Relaxed structures from a DFT study of one HCl molecule in organosilicate glass (SiCOH) with one methyl group to each Si (modelled as Si22C22O33H66)

They can include metastable forms, forms that only their symmetry keeps from distorting, and reference structures, such as a clean host or a free molecule. Many lattices were held, and may come from another functional. Learned potentials proposed many of the starting structures, and made any amorphous part.

A cell of the film with one added HCl (22 C, 1 Cl, 67 H, 33 O and 22 Si atoms), relaxed in r2SCAN+rVV10:
145
Lattice="11.7805 -0.0868 0.4694 -0.0951 12.0112 -0.5051 0.4679 -0.5009 11.1745" pbc="T T T"
O 1.064 5.632 0.159
O 10.877 7.279 0.222
O 0.887 10.688 0.246
H 7.826 9.467 0.482
C 10.557 0.271 0.614
H 11.017 1.263 0.597
Si 2.467 10.78 0.642
H 9.98 3.454 0.688
Si 2.577 5.683 0.782
H 2.712 1.204 0.899
H 9.275 5.047 0.985
C 8.665 8.957 0.965
H 7.249 11.782 1.016
O 7.058 2.717 1.147
O 2.924 7.229 1.116
H 5.599 8.793 1.258
C 9.55 4.1 1.462
H 8.262 8.096 1.509
H 10.266 0.058 1.648
C 3.088 0.468 1.616
H 4.18 0.521 1.573
H 9.1 9.647 1.691
O 2.727 9.75 1.87
H 0.814 1.752 2.121
H 2.583 3.567 2.061
H 10.347 4.317 2.177
C 5.24 8.408 2.218
Si 8.089 3.308 2.278
C 2.733 4.627 2.283
Si 3.393 8.307 2.253
H 6.438 10.883 2.319
H 6.021 0.519 2.407
H 5.677 7.413 2.365
C 6.885 -0.143 2.511
H 2.77 0.756 2.622
H 3.751 4.732 2.678
H 6.809 5.347 2.816
C 0.16 2.191 2.877
H 0.371 3.262 2.945
H 11.304 9.225 2.916
H 10.905 1.994 3.018
H 5.621 9.055 3.015
H 2.028 4.916 3.069
O 8.595 2.028 3.173
C 7.134 4.458 3.37
O 9.245 11.624 3.425
Si 8.061 0.592 3.71
H 9.836 8.559 3.653
H 6.242 3.953 3.755
C 10.711 9.187 3.837
C 2.795 7.789 3.925
H 1.706 7.671 3.957
H 3.411 11.098 4.144
H 7.73 4.787 4.227
H 3.248 6.835 4.213
H 4.714 0.361 4.45
Si 10.296 10.875 4.421
Si 0.334 1.411 4.524
Cl 10.565 5.752 4.468
H 11.316 8.686 4.599
H 3.083 8.525 4.684
H 7.573 8.806 4.86
O 11.765 -0.271 4.976
H 4.016 4.798 5.042
O 7.314 0.801 5.145
O 1.842 1.564 5.097
C 4.1 -0.163 5.187
H 6.709 10.291 5.287
H 0.952 4.615 5.443
H 1.309 9.88 5.381
H 4.676 11.334 5.377
H 5.515 5.463 5.714
H 10.722 6.169 5.693
C 7.205 9.406 5.701
O 9.634 10.853 5.922
O 11.062 2.052 5.985
C 4.558 4.999 5.971
Si 2.985 0.985 6.096
H 6.454 8.811 6.23
O 6.312 2.884 6.433
H 7.722 6.534 6.37
C 1.048 9.663 6.421
C 1.221 4.816 6.484
H 1.837 5.72 6.502
Si 7.229 1.564 6.56
H 3.977 5.717 6.554
H 1.238 8.602 6.604
O 3.75 2.293 6.67
H 1.827 3.976 6.836
Si 8.612 9.921 6.783
Si 4.861 3.446 6.915
H 11.753 9.744 7.002
O 8.678 1.994 7.086
H 8.27 5.127 7.285
O 9.455 8.638 7.313
O 2.292 0.213 7.353
Si 10.247 2.265 7.361
C 7.999 6.183 7.371
O 6.53 0.563 7.634
O 10.834 6.415 7.553
Si 1.979 10.772 7.555
O 10.379 3.841 7.745
H 5.199 7.803 7.803
O 3.436 10.134 7.925
Si 11.509 4.97 7.99
H 7.119 6.256 8.014
Si 9.43 7.165 7.995
O 8.1 10.765 8.086
H 10.747 0.162 8.519
O 4.881 3.768 8.506
H 1.444 7.682 8.532
C 10.857 1.228 8.739
C 5.352 8.184 8.817
H 7.574 3.728 8.86
H 2.766 6.548 8.888
O 1.167 11.043 8.935
Si 7 -0.215 8.984
H 11.913 1.42 8.957
H 6.431 8.275 8.986
Si 4.53 9.815 9.086
O 5.641 11.005 9.077
H 2.026 2.933 9.223
C 1.952 7.135 9.332
H 2.864 1.39 9.431
H 4.972 7.431 9.515
H 10.277 1.444 9.64
O 11.865 4.948 9.577
O 9.448 7.312 9.61
C 2.735 2.387 9.857
C 7.872 3.694 9.91
H 8.964 3.669 9.947
Si 4.326 3.306 9.966
H 2.398 7.864 10.012
O 7.536 0.837 10.086
Si 0.768 6.028 10.211
O 11.227 9.157 10.281
H 7.542 4.633 10.374
O 3.822 9.804 10.539
O 5.466 2.386 10.681
Si 12.086 10.479 10.696
H 2.262 2.289 10.84
Si 7.092 2.264 10.764
O 4.109 4.677 10.825
Si 10.322 7.926 10.848
H 10.12 -0.202 11.174

A cell of the film with one added HCl (22 C, 1 Cl, 67 H, 33 O and 22 Si atoms), relaxed in r2SCAN+rVV10:
145
Lattice="11.7805 -0.0868 0.4694 -0.0951 12.0112 -0.5051 0.4679 -0.5009 11.1745" pbc="T T T"
O 1.161 5.602 0.018
Cl 6.285 6.825 0.191
O 0.812 10.994 0.256
C 10.323 0.274 0.479
H 10.69 1.305 0.459
Si 2.646 5.635 0.685
H 7.942 9.354 0.67
Si 2.38 10.813 0.65
H 7.364 11.722 1.027
H 3.222 1.138 1.101
O 3.068 7.15 1.064
C 8.852 8.894 1.069
O 7.292 2.711 1.195
H 10.291 3.637 1.184
H 9.345 5.127 1.258
H 9.989 0.058 1.499
H 8.551 8.023 1.66
O 2.434 9.616 1.743
H 9.323 9.616 1.739
C 3.228 0.331 1.841
C 9.647 4.243 1.831
H 2.667 3.455 1.861
H 5.466 8.982 1.901
H 0.764 1.347 1.98
H 4.276 0.105 2.058
C 2.788 4.507 2.134
H 6.148 0.583 2.309
Si 3.141 8.248 2.282
H 6.426 10.93 2.318
Si 8.16 3.326 2.438
C 6.953 -0.134 2.49
H 0.508 2.996 2.593
H 3.794 4.616 2.558
C 0.19 1.954 2.682
H 10.259 4.591 2.671
C 4.895 8.596 2.75
H 2.765 0.688 2.762
H 10.918 1.819 2.866
H 2.064 4.735 2.921
H 6.749 5.291 2.86
H 5.4 7.689 3.1
H 11.297 9.092 3.093
O 8.628 2.03 3.334
C 7.053 4.415 3.444
O 9.285 11.574 3.417
H 1.194 7.265 3.47
H 4.927 9.335 3.559
Si 8.098 0.551 3.747
H 6.152 3.871 3.748
C 2.213 7.572 3.729
H 9.784 8.52 3.822
C 10.682 9.119 3.999
H 2.741 6.697 4.123
H 3.443 11.134 4.274
Si 0.328 1.379 4.416
H 7.549 4.757 4.359
H 4.745 0.395 4.543
H 2.148 8.301 4.539
Si 10.286 10.849 4.481
O 11.66 11.714 4.546
H 11.245 8.641 4.807
H 7.517 8.876 4.803
O 1.831 1.597 4.993
H 4.155 4.953 5.035
H 0.74 4.963 5.143
O 7.321 0.658 5.18
C 4.105 -0.087 5.287
H 6.601 10.287 5.335
H 1.237 9.972 5.396
H 4.653 11.459 5.535
C 7.147 9.406 5.689
O 11.049 2.141 5.77
H 5.556 5.597 5.909
O 9.558 10.892 5.949
C 4.598 5.082 6.027
Si 2.927 1.085 6.079
O 6.23 2.811 6.245
C 1.152 5.002 6.157
H 1.798 5.883 6.216
H 6.44 8.744 6.198
H 1.763 4.107 6.306
C 0.988 9.762 6.44
Si 7.231 1.572 6.506
H 7.684 6.522 6.454
O 3.643 2.427 6.649
H 3.937 5.724 6.615
H 1.204 8.71 6.646
Si 8.544 9.921 6.781
O 8.675 2.139 6.901
Si 4.873 3.464 6.859
H 11.689 9.809 7.022
Si 10.259 2.35 7.168
O 2.173 0.35 7.318
O 9.414 8.657 7.288
H 8.259 5.137 7.388
C 7.992 6.194 7.453
Si 1.89 10.918 7.545
O 10.435 3.911 7.574
O 10.85 6.503 7.618
O 6.601 0.689 7.714
H 5.022 7.972 7.712
Si 11.555 5.048 7.83
O 3.364 10.33 7.915
Si 9.431 7.204 8.016
H 7.135 6.29 8.127
O 8.007 10.724 8.097
H 10.916 0.209 8.154
C 10.855 1.244 8.502
O 5.059 3.696 8.458
H 1.524 7.77 8.509
C 5.261 8.336 8.716
H 2.849 6.61 8.751
H 6.348 8.422 8.806
H 11.846 1.538 8.861
H 8.047 3.54 8.853
O 1.064 11.187 8.912
Si 6.996 -0.181 9.03
Si 4.448 9.954 9.068
O 5.564 11.142 9.1
H 2.277 2.644 9.23
H 10.163 1.267 9.347
C 2.043 7.158 9.252
O 12.06 4.891 9.38
H 4.94 7.576 9.433
H 3.277 1.217 9.521
O 9.431 7.427 9.624
C 3.035 2.217 9.894
Si 4.541 3.269 9.935
C 8.323 3.517 9.909
H 9.397 3.315 9.971
Si 0.866 5.989 10.05
H 2.498 7.83 9.984
O 7.627 0.767 10.174
H 8.152 4.515 10.317
O 11.323 9.153 10.312
O 3.709 9.895 10.508
O 5.747 2.533 10.726
O 4.219 4.683 10.722
Si 12.004 10.589 10.671
Si 7.353 2.253 10.81
Si 10.401 7.914 10.837
H 2.58 2.109 10.885
H 9.928 -0.298 10.984
H 5.674 5.647 11.059
O 11.411 6.69 11.233

A cell of the film with one added HCl (22 C, 1 Cl, 67 H, 33 O and 22 Si atoms), relaxed in r2SCAN+rVV10:
145
Lattice="11.7805 -0.0868 0.4694 -0.0951 12.0112 -0.5051 0.4679 -0.5009 11.1745" pbc="T T T"
O 1.057 5.61 -0.058
O 0.856 10.589 0.269
H 10.091 3.109 0.521
C 10.518 0.158 0.619
Si 2.436 10.761 0.644
H 11.014 1.13 0.675
H 7.886 9.323 0.708
H 9.558 4.776 0.78
Si 2.459 5.724 0.761
H 2.606 1.202 0.902
H 5.514 8.814 0.935
O 2.754 7.286 1.073
C 8.759 8.764 1.056
H 7.246 11.683 1.122
O 7.082 2.858 1.255
C 9.784 3.83 1.284
H 4.118 0.529 1.473
H 10.156 -0.089 1.622
C 3.031 0.46 1.582
H 8.394 7.876 1.583
H 5.609 7.26 1.773
H 9.292 9.393 1.771
H 10.649 4.019 1.926
C 5.258 8.296 1.865
O 2.774 9.779 1.892
C 6.794 11.78 2.115
H 0.844 1.653 2.174
H 2.237 3.71 2.174
Si 3.429 8.307 2.161
H 5.67 2.809 2.326
Si 8.322 3.293 2.279
C 2.326 4.787 2.33
H 5.976 0.359 2.52
H 6.514 10.782 2.463
H 2.785 0.737 2.609
H 5.814 8.764 2.684
H 7.356 5.505 2.825
C 0.137 2.051 2.902
H 3.213 4.942 2.948
H 1.456 5.132 2.898
H 10.905 1.771 3.017
H 0.27 3.133 2.96
H 11.202 9.039 3.137
O 8.627 1.968 3.186
Cl 4.866 2.778 3.361
C 7.792 4.676 3.395
O 9.24 11.582 3.505
Si 8.063 0.565 3.786
H 8.676 5.063 3.918
C 3.02 7.833 3.902
H 9.691 8.507 3.9
H 1.939 7.727 4.044
H 7.068 4.355 4.149
C 10.604 9.089 4.054
H 3.495 6.891 4.193
H 3.379 11.116 4.23
Si 10.268 10.837 4.53
O 11.678 11.645 4.535
H 4.754 0.321 4.645
Si 0.309 1.325 4.57
H 3.373 8.606 4.595
H 11.174 8.607 4.856
H 7.464 8.97 4.913
H 0.427 4.959 4.967
O 7.33 0.841 5.217
O 1.799 1.543 5.166
H 4.057 4.858 5.162
C 4.066 -0.185 5.326
H 1.318 9.928 5.38
H 6.626 10.452 5.394
H 4.558 11.265 5.553
C 7.12 9.553 5.776
C 0.961 5 5.923
H 1.622 5.871 5.894
O 10.985 1.96 5.979
H 1.576 4.098 5.997
O 9.603 10.927 6.025
H 5.384 5.609 6.065
Si 2.94 0.989 6.186
C 4.457 5.034 6.164
H 7.71 6.524 6.272
H 6.373 8.95 6.301
C 1.126 9.624 6.413
O 6.253 2.901 6.509
H 1.445 8.584 6.522
Si 7.2 1.601 6.632
H 3.738 5.64 6.721
O 3.682 2.313 6.76
Si 8.555 9.996 6.856
Si 4.806 3.448 7.027
H 11.824 9.571 7.045
O 8.639 2.045 7.169
H 8.228 5.132 7.228
C 7.952 6.188 7.287
O 9.366 8.673 7.305
O 2.219 0.231 7.436
Si 10.222 2.305 7.362
O 10.361 3.906 7.601
O 10.783 6.506 7.622
Si 1.978 10.758 7.587
O 6.523 0.606 7.731
Si 11.502 5.047 7.74
H 5.197 7.851 7.816
H 7.049 6.27 7.897
O 3.471 10.199 7.945
Si 9.343 7.191 7.967
O 8.088 10.814 8.192
H 1.433 7.798 8.454
H 10.796 0.271 8.586
O 4.873 3.724 8.629
C 10.866 1.346 8.783
O 0.368 4.962 8.758
H 2.813 6.732 8.792
C 5.39 8.24 8.82
H 7.532 3.779 8.922
H 6.474 8.337 8.949
H 11.913 1.58 9
O 1.138 10.945 8.962
Si 6.996 -0.159 9.087
Si 4.544 9.856 9.118
C 1.945 7.234 9.238
O 5.635 11.067 9.188
H 2.077 2.867 9.285
H 5.04 7.489 9.536
H 2.912 1.341 9.6
O 9.24 7.375 9.581
H 10.272 1.558 9.677
H 8.977 3.698 9.93
C 2.752 2.353 9.979
C 7.885 3.745 9.955
Si 0.804 5.983 9.955
H 2.311 7.936 9.988
Si 4.328 3.294 10.102
O 7.555 0.89 10.193
O 11.196 9.051 10.287
H 7.599 4.692 10.431
O 3.793 9.779 10.545
Si 12.052 10.368 10.714
Si 7.122 2.329 10.844
O 5.498 2.414 10.825
Si 10.259 7.812 10.78
H 2.23 2.292 10.94
O 4.124 4.658 10.977
H 10.125 -0.257 11.123
O 11.251 6.558 11.09

A cell of the film with one added HCl (22 C, 1 Cl, 67 H, 33 O and 22 Si atoms), relaxed in r2SCAN+rVV10:
145
Lattice="11.7805 -0.0868 0.4694 -0.0951 12.0112 -0.5051 0.4679 -0.5009 11.1745" pbc="T T T"
O 1.191 5.639 -0.04
O 0.797 10.932 0.342
C 10.392 0.31 0.511
H 10.818 1.317 0.495
Si 2.724 5.702 0.529
H 7.858 9.238 0.658
Si 2.377 10.894 0.739
O 3.107 7.247 0.853
H 7.371 11.702 0.99
H 10.332 3.599 1.149
C 8.76 8.768 1.065
H 2.974 1.273 1.198
O 7.335 2.703 1.165
H 9.42 5.106 1.26
H 10.036 0.115 1.527
H 8.45 7.862 1.598
H 2.912 3.545 1.716
C 9.706 4.204 1.813
H 5.503 8.606 1.777
H 9.196 9.461 1.787
O 2.572 9.687 1.795
C 3.126 0.461 1.916
H 4.207 0.334 2.027
H 0.695 1.347 2.03
C 2.92 4.602 2.001
C 6.871 11.842 1.954
Si 3.137 8.208 2.187
H 6.152 0.54 2.293
H 6.45 10.884 2.277
Si 8.205 3.301 2.412
H 3.89 4.794 2.475
H 0.672 2.99 2.698
H 10.333 4.524 2.652
C 4.919 8.362 2.673
C 0.222 1.996 2.767
H 2.14 4.752 2.751
H 6.834 5.296 2.814
H 2.72 0.761 2.882
H 1.06 7.132 2.885
H 10.945 1.997 2.982
H 5.308 7.419 3.077
H 11.234 9.007 3.125
O 8.653 1.994 3.298
C 7.11 4.415 3.408
C 1.959 7.474 3.412
H 5.087 9.136 3.425
O 9.308 11.526 3.371
Si 8.127 0.511 3.707
H 6.19 3.9 3.702
H 2.391 6.621 3.94
H 9.708 8.496 3.868
C 10.626 9.068 4.035
H 1.654 8.199 4.167
H 7.6 4.758 4.325
H 3.466 11.046 4.259
H 4.731 0.342 4.524
Si 0.333 1.332 4.472
Si 10.286 10.821 4.47
O 11.677 11.658 4.503
H 11.177 8.582 4.845
H 7.549 8.875 4.865
O 1.819 1.511 5.093
H 4.133 4.906 5.09
H 0.692 4.968 5.072
O 7.391 0.616 5.156
C 4.117 -0.168 5.273
H 1.362 9.895 5.438
H 6.595 10.255 5.408
H 4.698 11.38 5.493
O 11.036 2.044 5.848
Cl 3.919 8.184 5.846
C 7.189 9.405 5.755
O 9.578 10.939 5.946
H 5.511 5.566 5.991
Si 2.964 0.99 6.117
O 6.26 2.763 6.145
C 1.127 4.989 6.078
C 4.581 4.997 6.085
H 1.799 5.851 6.13
H 1.718 4.077 6.208
H 7.821 6.551 6.304
H 6.523 8.722 6.285
Si 7.255 1.538 6.469
C 0.999 9.755 6.46
O 3.691 2.331 6.654
H 3.9 5.581 6.705
H 1.024 8.688 6.692
Si 4.919 3.368 6.842
H 3.72 9.09 6.785
Si 8.587 9.968 6.809
O 8.664 2.112 6.97
H 11.732 9.983 6.955
Si 10.247 2.345 7.229
C 8.024 6.269 7.343
O 9.484 8.724 7.324
O 2.277 0.26 7.404
H 8.246 5.199 7.358
O 6.574 0.643 7.639
O 10.42 3.928 7.555
O 10.868 6.522 7.592
Si 1.932 10.835 7.612
Si 11.561 5.057 7.783
H 7.115 6.438 7.927
Si 9.456 7.239 7.983
O 3.416 10.178 7.975
H 5.374 7.924 8.095
O 8.05 10.784 8.121
H 10.739 0.265 8.434
O 5.188 3.515 8.437
H 1.45 7.805 8.454
C 10.858 1.335 8.63
H 11.918 1.528 8.826
H 2.854 6.768 8.767
H 7.87 3.777 8.917
Si 7.013 -0.125 8.999
O 1.127 11.085 8.987
C 5.396 8.363 9.095
O 5.589 11.2 9.097
H 2.299 2.625 9.154
C 1.987 7.252 9.229
Si 4.519 9.981 9.196
O 12.099 4.907 9.321
H 6.446 8.497 9.382
H 10.296 1.574 9.536
H 3.246 1.196 9.584
O 9.407 7.407 9.6
H 4.95 7.641 9.786
C 3.023 2.226 9.872
Si 4.548 3.255 9.907
C 8.134 3.743 9.976
Si 0.869 6.01 10.007
H 2.354 7.969 9.969
O 7.632 0.903 10.075
H 9.225 3.696 10.051
H 7.809 4.69 10.426
O 11.261 9.149 10.391
O 4.217 4.724 10.53
O 3.716 10.079 10.581
Si 12.013 10.551 10.74
Si 7.303 2.33 10.811
O 5.685 2.531 10.821
Si 10.356 7.87 10.842
H 2.529 2.209 10.85
H 10.004 -0.215 11.004
O 11.382 6.652 11.204

A cell of the film with one added HCl (22 C, 1 Cl, 67 H, 33 O and 22 Si atoms), relaxed in r2SCAN+rVV10:
145
Lattice="11.7805 -0.0868 0.4694 -0.0951 12.0112 -0.5051 0.4679 -0.5009 11.1745" pbc="T T T"
O 1.123 5.8 0.171
O 10.824 7.301 0.214
O 0.94 10.573 0.318
H 9.972 3.322 0.401
Si 2.708 5.796 0.582
H 11.335 1.322 0.736
H 7.676 9.261 0.656
Si 2.499 10.838 0.728
C 10.779 0.382 0.801
H 9.408 4.958 0.764
O 3.178 7.307 0.945
H 7.226 11.592 0.969
H 2.403 1.248 1.078
O 6.92 2.932 1.063
C 8.592 8.853 1.092
C 9.621 3.978 1.204
H 2.821 3.576 1.645
H 8.325 7.946 1.644
H 3.985 0.773 1.668
C 2.915 0.559 1.758
H 8.978 9.587 1.803
H 10.54 0.21 1.854
H 10.455 4.116 1.902
O 2.894 9.78 1.883
C 6.763 11.76 1.947
C 3.006 4.608 1.959
Si 8.142 3.318 2.1
H 5.697 8.438 2.067
H 5.994 0.401 2.29
H 0.72 2.069 2.329
H 4.059 4.666 2.262
Si 3.268 8.242 2.292
H 6.406 10.802 2.336
H 2.61 0.778 2.783
H 2.389 4.803 2.839
H 7.067 5.416 2.835
O 8.581 1.953 2.903
C 5.018 8.195 2.892
H 1.071 7.396 2.973
H 11.171 9.189 3.019
C 0.197 2.417 3.22
C 7.519 4.549 3.332
H 5.276 7.195 3.259
H 0.497 3.453 3.409
O 9.211 11.65 3.439
H 10.904 2.322 3.473
C 2.01 7.615 3.495
Si 8.033 0.587 3.588
H 5.194 8.901 3.709
H 9.696 8.622 3.818
H 6.773 4.106 3.997
H 8.34 4.91 3.962
H 2.355 6.702 3.988
C 10.607 9.21 3.958
H 4.67 11.775 3.995
H 1.802 8.339 4.283
H 4.48 3.833 4.387
H 3.388 10.618 4.365
Si 10.251 10.938 4.475
Si 0.501 1.384 4.707
H 11.207 8.711 4.725
C 4.048 11.375 4.802
H 7.599 8.869 4.924
O 11.731 -0.226 4.978
O 7.267 0.944 4.982
O 2.08 1.295 5.07
H 5.14 5.247 5.222
C 4.433 4.418 5.313
H 6.819 10.418 5.253
H 3.425 4.819 5.4
H 0.924 4.982 5.417
H 1.186 9.939 5.473
H 4.707 10.887 5.526
C 7.232 9.52 5.726
O 9.618 10.973 5.989
Si 3.162 0.684 6.121
H 6.411 8.99 6.216
Cl 4.04 7.544 6.26
Si 7.389 1.647 6.428
O 11.525 1.974 6.429
H 7.626 6.726 6.433
O 6.508 2.996 6.453
C 1.202 4.94 6.476
C 0.999 9.623 6.504
O 4.089 1.906 6.622
H 1.197 8.551 6.576
Si 4.919 3.297 6.68
H 1.684 3.975 6.659
H 1.929 5.736 6.667
O 8.914 2.013 6.759
Si 8.618 10.003 6.845
H 3.728 8.596 6.988
H 8.29 5.257 7.154
H 11.713 9.684 7.169
O 9.475 8.725 7.348
O 2.394 0.083 7.434
C 7.985 6.285 7.37
O 6.763 0.635 7.523
Si 10.341 2.302 7.471
Si 1.984 10.671 7.648
O 10.825 6.504 7.684
O 10.401 3.903 7.756
Si 11.508 5.061 8.014
Si 9.414 7.249 8.034
O 3.426 9.931 8.002
H 7.14 6.241 8.062
O 4.739 3.887 8.181
H 6.101 8.213 8.199
O 8.094 10.801 8.178
H 1.316 7.845 8.568
H 7.587 3.798 8.715
H 10.621 0.251 8.758
H 2.7 6.772 8.846
Si 7.021 -0.107 8.936
O 5.549 11.207 8.887
C 10.612 1.32 8.992
O 1.198 10.98 9.029
H 1.935 3.013 9.063
C 5.599 8.382 9.152
Si 4.601 9.922 9.168
H 2.817 1.492 9.277
C 1.874 7.3 9.335
H 11.588 1.575 9.421
H 5.002 7.494 9.385
O 11.927 4.976 9.591
H 9.844 1.487 9.748
C 2.687 2.501 9.673
Si 4.265 3.448 9.678
O 9.36 7.433 9.652
C 7.853 3.801 9.775
H 8.942 3.786 9.851
H 6.375 8.475 9.923
H 2.301 8.026 10.032
O 7.476 0.949 10.071
H 7.504 4.754 10.192
Si 0.763 6.119 10.206
O 5.413 2.563 10.432
O 11.124 9.251 10.442
O 4.074 4.86 10.47
O 3.89 10.071 10.597
H 2.274 2.427 10.686
Si 7.022 2.418 10.653
Si 12.124 10.476 10.823
Si 10.245 7.961 10.916
H 10.308 0.006 11.429

A cell of the film with one added HCl (22 C, 1 Cl, 67 H, 33 O and 22 Si atoms), relaxed in r2SCAN+rVV10:
145
Lattice="11.7805 -0.0868 0.4694 -0.0951 12.0112 -0.5051 0.4679 -0.5009 11.1745" pbc="T T T"
O 1.196 5.596 -0.145
H 5.858 7.88 0.11
H 5.531 9.623 0.099
Si 2.648 5.739 0.583
O 0.855 10.677 0.566
C 5.53 8.728 0.722
C 10.384 0.114 0.834
O 2.975 7.316 0.76
Si 2.477 10.771 0.779
H 10.766 1.138 0.872
H 8.305 9.525 1.001
H 2.65 1.198 1.097
H 10.226 3.44 1.121
H 9.302 4.94 1.244
C 9.045 8.748 1.208
H 7.034 11.582 1.194
O 7.198 2.578 1.274
H 9.901 11.869 1.317
H 6.293 8.871 1.492
H 4.19 0.533 1.61
H 8.523 7.875 1.614
Si 3.941 8.334 1.605
C 3.109 0.454 1.754
C 9.619 4.05 1.799
O 3.02 9.676 1.863
H 2.325 3.756 1.978
H 9.721 9.131 1.97
H 0.775 1.521 2.227
C 2.636 4.789 2.163
C 6.638 11.783 2.194
Si 8.142 3.161 2.478
H 5.952 0.53 2.591
H 10.275 4.393 2.606
H 3.639 4.751 2.599
H 6.174 10.874 2.589
H 2.876 0.709 2.792
H 5.19 6.667 2.77
C 0.116 2.042 2.922
H 1.956 5.216 2.907
H 10.878 1.91 3.009
H 0.418 3.093 2.968
H 6.922 5.226 2.991
C 4.5 7.445 3.122
O 8.607 1.845 3.341
H 11.333 8.908 3.405
C 7.137 4.299 3.536
O 9.141 11.361 3.482
H 3.705 6.948 3.678
Si 8.012 0.418 3.843
H 6.185 3.845 3.828
H 5.056 8.089 3.808
H 9.79 8.333 4.076
C 10.65 8.985 4.257
H 7.666 4.567 4.458
H 3.318 11.114 4.469
Si 10.183 10.739 4.577
O 11.541 11.628 4.56
H 4.527 0.452 4.697
H 7.443 8.97 4.755
H 0.315 5.074 4.919
Si 11.933 1.223 5.066
H 11.172 8.6 5.139
H 4.117 4.97 5.182
O 7.327 0.635 5.303
O 1.608 1.542 5.262
H 6.426 10.271 5.38
C 3.943 -0.071 5.462
Cl 3.176 8.295 5.746
C 7.029 9.405 5.674
H 4.55 11.516 5.68
H 0.913 9.946 5.782
H 1.485 4.147 5.878
C 0.875 5.056 5.862
H 1.54 5.925 5.871
O 10.78 1.924 5.962
O 9.444 10.882 6.036
H 6.362 8.661 6.116
O 6.051 2.737 6.239
C 4.459 5.062 6.217
H 5.371 5.665 6.217
Si 2.77 1.079 6.291
Si 7.09 1.556 6.596
H 7.521 6.477 6.598
O 3.473 2.452 6.782
H 3.693 5.614 6.768
H 3.196 9.126 6.767
Si 8.398 9.899 6.812
C 0.588 9.979 6.825
Si 4.759 3.418 6.966
O 8.459 2.184 7.147
H 0.438 8.958 7.179
O 9.242 8.611 7.295
H 11.395 10.391 7.322
Si 10.06 2.327 7.352
H 8.164 5.097 7.493
O 2.085 0.389 7.599
O 10.312 3.911 7.591
C 7.873 6.147 7.582
Si 11.464 5.04 7.728
O 10.728 6.498 7.702
H 5.042 8.014 7.687
O 6.418 0.641 7.756
Si 1.742 10.977 7.828
O 3.227 10.25 7.971
Si 9.305 7.197 8.086
O 7.852 10.685 8.135
H 1.546 7.613 8.209
H 7.033 6.212 8.279
H 10.431 0.279 8.648
O 5.066 3.534 8.557
O 0.398 4.9 8.711
C 5.229 8.342 8.713
C 10.661 1.34 8.78
H 2.93 6.669 8.765
H 11.745 1.446 8.896
H 6.309 8.455 8.852
Si 6.875 -0.19 9.071
H 7.731 3.715 9.059
C 2.011 7.167 9.092
Si 4.374 9.926 9.113
O 5.443 11.148 9.171
H 2.19 2.7 9.271
O 1.171 11.225 9.322
H 4.892 7.543 9.379
H 3.059 1.235 9.746
H 10.189 1.667 9.71
O 9.324 7.53 9.68
H 2.284 7.962 9.789
Si 0.892 5.936 9.873
C 2.886 2.282 10.004
Si 4.47 3.211 10.037
C 8.01 3.649 10.111
O 7.558 0.777 10.168
H 9.102 3.634 10.173
O 11.386 9.089 10.411
O 3.624 9.863 10.531
H 7.662 4.568 10.601
O 4.275 4.653 10.771
Si 10.42 7.843 10.845
Si 7.204 2.198 10.907
O 5.585 2.362 10.862
H 2.387 2.314 10.978
O 11.368 6.535 11.034
Si 12.07 10.454 10.985
H 10.025 -0.412 11.289
